Relaxed structures: LaCuAl4Ge2

In LaCuAl4Ge2, every La atom was replaced by Sc, Gd or Lu. Each began in the structure of LaCuAl4Ge2, and the atoms and the lattice relaxed within its symmetry.

LaCuAl4Ge2 (R-3m), relaxed in PBEsol:
{"group": "R-3m", "cell": {"a": 4.152, "c": 31.31}, "sites": [["Al", "6c", 0, 0, 0.1891], ["Al", "6c", 0, 0, 0.4217], ["Cu", "3b", 0, 0, 0.5], ["Ge", "6c", 0, 0, 0.2735], ["La", "3a", 0, 0, 0]]}

LuCuAl4Ge2 (R-3m), relaxed in r2SCAN:
{"group": "R-3m", "cell": {"a": 4.103, "c": 30.172}, "sites": [["Al", "6c", 0, 0, 0.1902], ["Al", "6c", 0, 0, 0.4194], ["Cu", "3b", 0, 0, 0.5], ["Ge", "6c", 0, 0, 0.2783], ["Lu", "3a", 0, 0, 0]]}
